Relaxed point defects in Bi25VO40 (C2)

Each is one defect in a periodic cell, named by the atoms that it adds and removes. Nearby atoms may have rearranged, and its site needn't be the most stable one. Unless it was free, the lattice is the bulk crystal's, which may come from another functional.

One O vacancy (Bi50O79V2), relaxed in r2SCAN:
131
Lattice="0 10.2796 0 -0.0031 20.5592 -14.5606 -14.5911 20.5592 -0.0108" pbc="T T T"
O -4.466 27.751 -14.559
Bi -7.381 35.86 -14.551
O -1.853 29.859 -14.488
O -9.65 37.585 -14.526
O -12.193 39.391 -14.503
O -11.978 46.225 -13.826
O -4.591 30.847 -13.73
Bi -3.722 25.87 -13.589
Bi -11.023 41.037 -13.569
Bi -5.88 28.953 -13.372
Bi -13.308 44.299 -13.416
Bi -13.272 37.765 -13.219
Bi -6.098 32.657 -13.142
O -0.165 21.864 -12.993
O -7.042 37.197 -12.934
O -1.888 27.087 -12.694
O -9.186 32.14 -12.658
O -1.801 24.363 -12.648
O -9.081 39.714 -12.633
Bi -2.441 22.391 -12.402
Bi -9.612 37.731 -12.3
Bi -9.613 34.09 -12.173
Bi -2.163 29.04 -12.072
O -4.579 33.394 -11.937
O -7.331 34.184 -11.933
O -11.726 38.304 -11.914
O -14.524 39.305 -11.869
O -12.038 43.738 -11.86
O -4.663 28.404 -11.783
O -13.769 36.033 -11.771
O -6.509 31.042 -11.748
Bi -6.245 25.551 -10.974
Bi -1.091 25.576 -11
Bi -8.409 30.708 -10.96
Bi -13.575 41.03 -10.931
O -0.034 23.681 -10.167
O -7.268 28.859 -10.176
O -2.566 18.077 -9.967
O -0.814 20.721 -9.964
O -8.076 25.893 -10.02
O -9.955 33.491 -10.006
O -2.755 23.145 -9.89
O -9.991 28.276 -9.884
Bi -5.124 29.102 -9.772
Bi -12.482 34.251 -9.837
Bi -4.783 22.461 -9.517
Bi -12.036 37.888 -9.527
O -12.755 39.83 -9.302
O -5.531 24.365 -9.205
O -5.361 27.176 -9.009
O -12.686 32.319 -9.039
Bi -1.164 22.486 -8.723
Bi -8.386 27.612 -8.729
O -7.343 31.92 -8.695
O -0.003 16.547 -8.639
Bi -1.467 18.801 -8.36
Bi -8.803 34.223 -8.443
Bi -3.633 26.042 -8.344
Bi -10.951 31.217 -8.34
O -2.781 20.522 -8.081
O -10.021 25.725 -8.099
O -13.198 35.043 -7.388
O -1.41 14.538 -7.283
O -2.901 17.524 -7.259
O -5.925 19.654 -7.291
V -7.323 20.665 -7.278
O -4.386 22.659 -7.316
O -11.645 27.869 -7.338
O -10.227 32.999 -7.278
V -14.575 36.064 -7.292
O -8.736 29.969 -7.248
O -4.494 25.655 -6.484
O -11.868 30.868 -6.488
Bi -3.65 20.895 -6.221
Bi -5.804 23.942 -6.208
Bi -10.913 26.102 -6.233
Bi -13.047 29.061 -6.112
O -7.289 21.673 -5.891
Bi -13.501 32.732 -5.875
Bi -6.177 17.363 -5.835
O -14.493 36.994 -5.842
O -1.941 11.772 -5.554
O -9.186 27.195 -5.544
O -1.785 19.236 -5.357
O -9.14 24.413 -5.284
Bi -2.54 17.332 -5.051
Bi -9.865 22.471 -5.058
Bi -2.24 13.687 -4.794
O -4.557 18.016 -4.693
Bi -9.482 29.107 -4.695
O -11.903 33.432 -4.733
O -4.672 23.239 -4.61
O -6.483 25.865 -4.595
O -11.813 28.306 -4.641
O -13.819 31.037 -4.567
O -0.016 13.489 -4.428
O -7.268 18.565 -4.399
Bi -13.523 25.512 -3.664
Bi -1.036 10.119 -3.575
Bi -6.227 20.431 -3.58
Bi -8.31 25.595 -3.638
O -0.777 5.345 -2.775
O -2.614 12.988 -2.778
O -8.122 20.626 -2.775
O -9.778 17.97 -2.719
O -10.171 22.865 -2.664
O -7.358 23.872 -2.702
O -2.754 7.703 -2.638
O -0.003 8.439 -2.623
Bi -5.141 13.627 -2.465
Bi -12.307 22.272 -2.28
Bi -12.279 28.762 -2.294
Bi -4.876 17.253 -2.178
O -5.406 11.673 -1.855
O -5.519 19.22 -1.923
O -12.816 24.332 -1.934
O -0.228 11.503 -1.646
O -7.129 16.704 -1.579
Bi -1.248 6.993 -1.406
Bi -8.65 22.319 -1.348
Bi -1.407 13.554 -1.188
Bi -8.551 18.6 -1.163
Bi -3.591 10.463 -0.982
Bi -10.861 25.627 -1.004
O -2.714 5.137 -0.834
O -9.918 20.477 -0.749
O -5.424 14.447 -0.112
O -12.212 22.163 -0.053
O -9.744 24.067 -0.056
O -2.829 12.334 -0.017
Bi -14.494 30.727 -0.031

One V vacancy (Bi50O80V, net moment 1 μB), relaxed in r2SCAN:
131
Lattice="0 10.2796 0 -0.0031 20.5592 -14.5606 -14.5911 20.5592 -0.0108" pbc="T T T"
O -5.721 34.787 -14.542
Bi -7.344 35.96 -14.518
Bi -14.559 41.216 -14.506
O -4.472 30.697 -13.783
O -11.9 46.317 -13.752
Bi -5.828 29.029 -13.466
Bi -10.976 41.357 -13.539
Bi -3.513 25.866 -13.381
Bi -13.49 37.931 -13.226
Bi -13.285 44.516 -13.157
Bi -6.119 32.682 -13.053
O -7.317 37.126 -12.896
O -1.906 27.185 -12.795
O -1.885 24.451 -12.664
O -9.325 32.224 -12.739
O -9.128 39.742 -12.643
Bi -2.328 22.484 -12.258
Bi -9.916 37.823 -12.321
Bi -2.254 29.121 -12.158
O -0.025 22.291 -12.146
O -0.034 18.971 -12.037
O -11.919 38.608 -12.043
O -4.579 33.382 -11.856
Bi -9.674 34.134 -11.948
O -4.685 28.372 -11.847
O -6.484 30.914 -11.781
O -11.892 33.541 -11.8
O -7.314 34.019 -11.803
O -13.773 36.061 -11.763
Bi -13.564 41.261 -10.959
Bi -6.257 25.454 -10.93
Bi -8.354 30.552 -10.924
Bi -0.909 25.723 -10.594
O -7.274 28.773 -10.171
O -2.605 18.198 -10.092
O -8.099 25.759 -10.002
O -10.02 28.242 -10.002
O -2.699 23.106 -9.858
O -9.822 33.366 -9.948
O -0.737 20.727 -9.831
Bi -5.107 29.037 -9.807
O -14.573 34.287 -9.621
Bi -4.753 22.413 -9.469
Bi -12.338 37.896 -9.506
O -0.004 17.017 -9.38
Bi -12.428 34.344 -9.362
O -5.522 24.33 -9.185
O -5.328 27.084 -9.099
O -12.745 39.883 -9.131
O -12.66 32.29 -9.006
Bi -8.519 27.51 -8.783
O -7.241 31.836 -8.706
Bi -1.235 22.37 -8.566
Bi -1.361 18.673 -8.477
Bi -10.95 31.051 -8.434
Bi -8.709 34.111 -8.352
Bi -3.669 25.978 -8.307
O -2.742 20.599 -8.104
O -10.026 25.559 -8.098
O -2.979 17.524 -7.367
O -5.888 19.557 -7.304
O -4.324 22.711 -7.283
O -11.842 27.617 -7.345
O -8.689 29.848 -7.338
V -7.283 30.835 -7.308
O -10.101 32.8 -7.273
O -12.609 34.676 -7.213
O -1.238 14.99 -6.89
O -4.558 25.661 -6.452
O -11.739 30.709 -6.523
Bi -11.114 25.839 -6.329
O -0.577 15.934 -6.235
Bi -3.594 20.829 -6.225
Bi -5.796 23.884 -6.155
Bi -13.107 29.135 -6.156
Bi -13.366 32.881 -5.986
O -7.273 21.546 -5.9
Bi -6.272 17.279 -5.832
O -1.923 11.735 -5.519
O -9.142 27.043 -5.474
O -1.898 19.264 -5.435
O -8.997 24.236 -5.395
Bi -2.628 17.351 -5.157
Bi -9.785 22.33 -5.101
Bi -9.525 28.961 -4.799
Bi -2.139 13.652 -4.711
O -4.632 17.998 -4.736
O -13.732 30.881 -4.685
O -11.794 33.371 -4.719
O -11.954 28.339 -4.618
O -4.671 23.208 -4.538
O -6.523 25.816 -4.55
O -14.546 33.95 -4.467
O -7.307 18.552 -4.386
Bi -0.932 10.161 -3.651
Bi -13.566 25.502 -3.651
Bi -8.425 25.487 -3.741
Bi -6.22 20.332 -3.644
O -0.025 8.232 -2.955
O -0.849 5.169 -2.784
O -9.918 18.075 -2.753
O -8.094 20.695 -2.806
O -7.273 23.758 -2.785
O -2.535 12.915 -2.723
O -2.8 17.911 -2.652
O -10.002 23.076 -2.63
Bi -5.108 13.591 -2.489
Bi -12.441 29.023 -2.494
Bi -4.835 17.225 -2.174
Bi -12.132 22.355 -2.236
O -12.81 24.329 -2.034
O -5.535 19.172 -1.944
O -12.682 27.038 -1.907
O -14.417 31.775 -1.887
O -5.334 11.654 -1.811
O -7.301 16.581 -1.578
Bi -1.186 7.086 -1.465
Bi -8.434 22.389 -1.471
Bi -8.75 18.741 -1.16
Bi -3.549 10.467 -1.065
Bi -1.383 13.659 -1.145
Bi -10.987 25.899 -1.034
O -10.045 20.486 -0.818
O -2.75 4.995 -0.749
O -1.618 9.099 -0.292
O -13.065 19.163 -0.201
O -4.515 7.104 -0.028
O -2.576 12.135 -0.001
O -9.001 14.287 -0.013
O -10.065 17.395 -0.047
O -11.964 22.454 -0.037
